Relaxed crystal structures

Y5In3 (I4/mcm), relaxed in r2SCAN:
{"group": "I4/mcm", "cell": {"a": 12.181, "c": 6.164}, "sites": [["Y", "4b", 0, 0.5, 0.25], ["Y", "16k", 0.0829, 0.2171, 0], ["In", "4a", 0, 0, 0.25], ["In", "8h", 0.1598, 0.6598, 0]]}

Y5In2As (Cmcm), relaxed in r2SCAN:
{"group": "Cmcm", "cell": {"a": 15.217, "b": 8.829, "c": 6.59}, "sites": [["Y", "8e", 0.3399, 0, 0], ["Y", "4c", 0, 0.2429, 0.25], ["Y", "8g", 0.118, 0.8799, 0.25], ["As", "4c", 0, 0.6102, 0.25], ["In", "8g", 0.2996, 0.6999, 0.25]]}

Y5In2As (Ama2), relaxed in r2SCAN:
{"group": "Ama2", "cell": {"a": 6.625, "b": 8.774, "c": 15.262}, "sites": [["Y", "4a", 0, 0, 0.332], ["Y", "4a", 0, 0, 0.6725], ["Y", "4b", 0.25, 0.2356, -0.003], ["Y", "4b", 0.25, 0.8764, 0.1219], ["Y", "4b", 0.25, 0.8825, 0.8809], ["In", "4b", 0.25, 0.598, 0.0006], ["As", "4b", 0.25, 0.6937, 0.3048], ["In", "4b", 0.25, 0.6985, 0.6982]]}

Y5In2As (Amm2), relaxed in r2SCAN:
{"group": "Amm2", "cell": {"a": 6.599, "b": 15.277, "c": 8.785}, "sites": [["Y", "8f", 0.2497, 0.3292, 0.998], ["Y", "2a", 0, 0, 0.2361], ["Y", "4d", 0, 0.1217, 0.8806], ["In", "2a", 0, 0, 0.5985], ["As", "4d", 0, 0.3058, 0.6941], ["Y", "2b", 0.5, 0, 0.7632], ["Y", "4e", 0.5, 0.1187, 0.1202], ["In", "2b", 0.5, 0, 0.4026], ["In", "4e", 0.5, 0.302, 0.3008]]}

Y3Zr2In3 (P63/mcm), relaxed in r2SCAN:
{"group": "P6_3/mcm", "cell": {"a": 8.974, "c": 6.084}, "sites": [["Zr", "4d", "1/3", "2/3", 0], ["Y", "6g", 0.2414, 0, 0.25], ["In", "6g", 0.5934, 0, 0.25]]}
